Relaxed structures: P3221 SiO2(01-11) on P63mc CdS(11-20)

3 cells of SiO2(01-11) on 2 of CdS(11-20), with [1-101] along [1-101]; the film is strained by −1.2% and −1.7% in the plane and +0.5% along its normal. The learned potential PET-MAD placed the film on the substrate, for up to three pairs of terminations. DFT then relaxed up to 6 Å on each side of the interface, with the rest of the substrate held and the rest of the film rigid, and the same atoms of each slab alone.

The strained slab of P3221 SiO2(01-11) alone (108 O and 54 Si atoms), relaxed in r2SCAN+rVV10:
162
Lattice="6.7608 7.1867 0 -6.7608 7.1867 0 0 0 32" pbc="T T F"
O 4.005 5.785 6.555
O -2.82 8.138 6.575
O 4.846 8.924 6.609
O 2.232 8.104 7.23
O 2.365 3.319 7.27
O -0.238 3.801 7.404
O -0.33 8.723 7.366
O -0.189 13.387 7.383
Si 2.919 6.665 7.458
Si -3.879 9.018 7.521
Si -1.444 2.703 7.694
O 1.593 5.752 7.689
O -5.198 8.134 7.745
Si 5.073 5.798 7.813
Si -1.736 8.106 7.818
O 1.491 10.529 7.892
Si 1.188 4.211 7.972
Si 1.125 8.955 7.992
O -4.425 5.709 8.313
Si -5.709 6.715 8.259
O -2.615 3.765 8.353
Si 2.664 11.364 8.576
O -1.457 6.803 8.749
O 4.043 6.77 8.678
O -2.728 9.069 8.717
O -1.51 11.668 8.779
O -0.969 1.952 9.105
O 1.191 4.057 9.608
O 1.074 8.729 9.63
O -6.197 6.792 9.792
Si -1.517 6.666 10.368
O 2.436 10.892 10.416
Si -1.534 11.502 10.391
Si -1.401 1.929 10.629
O 2.39 6.134 10.692
O -4.377 8.488 10.68
O -2.819 5.766 10.788
Si 1.103 9.808 10.825
Si 1.177 5.088 10.85
O -0.187 5.968 10.915
O -2.721 10.564 10.941
O -0.118 10.835 10.859
Si -5.716 7.682 11.04
O 4.048 8.224 10.984
O 5.024 5.74 11.127
O -1.743 8.094 11.102
O -1.746 3.419 11.151
Si -3.027 4.306 11.403
Si 3.731 6.687 11.385
Si -3.038 9.051 11.38
O -0.141 1.463 11.522
O 1.32 4.265 12.235
O -5.441 6.661 12.235
O 1.32 9.056 12.235
O -3.353 4.263 12.975
O 3.407 6.658 12.975
O -3.353 9.054 12.975
Si 1.056 4.287 13.83
Si -5.705 6.683 13.83
Si 1.056 9.078 13.83
O -1.839 6.127 13.979
O 4.921 8.523 13.979
O -1.839 10.919 13.979
O -0.234 3.382 14.182
O -0.234 8.173 14.182
O -0.234 12.964 14.182
Si -3.114 5.185 14.275
Si 3.647 7.581 14.275
Si -3.114 9.976 14.275
O 0.762 0.985 14.364
O 0.762 5.777 14.364
O 0.762 10.568 14.364
O 2.367 3.725 14.572
O -4.394 6.12 14.572
O 2.367 8.516 14.572
Si -0.525 1.893 14.719
Si -0.525 6.684 14.719
Si -0.525 11.475 14.719
O -2.867 4.265 15.575
O 3.894 6.661 15.575
O -2.867 9.056 15.575
O -0.779 1.867 16.315
O -0.779 6.658 16.315
O -0.779 11.449 16.315
Si -3.13 4.287 17.17
Si 3.631 6.683 17.17
Si -3.13 9.078 17.17
O 0.735 3.732 17.319
O 0.735 8.523 17.319
O 0.735 13.314 17.319
O 2.34 5.777 17.521
O -4.421 8.173 17.521
O 2.34 10.569 17.521
Si -0.539 2.789 17.614
Si -0.539 7.581 17.614
Si -0.539 12.372 17.614
O -3.424 5.776 17.704
O 3.337 8.172 17.704
O -3.424 10.568 17.704
O -1.82 3.725 17.911
O 4.941 6.12 17.911
O -1.82 8.516 17.911
Si 2.049 4.289 18.058
Si -4.712 6.684 18.058
Si 2.049 9.08 18.058
O -0.292 1.87 18.915
O -0.292 6.661 18.915
O -0.292 11.452 18.915
O 1.795 4.263 19.655
O -4.965 6.658 19.655
O 1.795 9.054 19.655
Si -0.57 1.891 20.503
O -3.477 3.798 20.505
O 3.284 6.193 20.505
Si -0.57 6.682 20.503
O -3.477 8.589 20.505
Si -0.57 11.473 20.503
O -1.835 5.756 20.814
O 4.926 8.151 20.814
O -1.835 10.547 20.814
Si 2.075 5.218 20.912
Si -4.686 7.614 20.912
Si 2.075 10.009 20.912
O -0.88 3.369 21.051
O -0.88 8.16 21.051
O -0.88 12.951 21.051
O 0.746 1.327 21.344
O 0.746 6.118 21.344
O 0.746 10.909 21.344
Si -2.192 4.286 21.362
Si 4.569 6.682 21.362
Si -2.192 9.077 21.362
O 2.471 4.317 22.176
O -4.29 6.713 22.176
O 2.471 9.109 22.176
O -2.592 4.232 22.904
O 4.169 6.627 22.904
O -2.592 9.023 22.904
O -1.091 1.34 23.686
Si 2.12 4.173 23.745
O -1.091 6.131 23.686
Si -4.641 6.569 23.745
Si 2.12 8.964 23.745
O -1.091 10.923 23.686
Si 0.385 1.763 23.836
O 0.752 3.274 23.753
Si 0.385 6.554 23.836
O 0.752 8.065 23.753
Si 0.385 11.345 23.836
O 0.752 12.857 23.753
Si -2.177 4.976 24.335
O 1.581 5.622 24.275
Si 4.584 7.372 24.335
O -5.179 8.017 24.275
Si -2.177 9.767 24.335
O 1.581 10.413 24.275
O 3.272 3.555 24.621
O -3.489 5.95 24.621
O 3.272 8.346 24.621
O -1.591 4.106 25.444
O 5.17 6.502 25.444
O -1.591 8.897 25.444
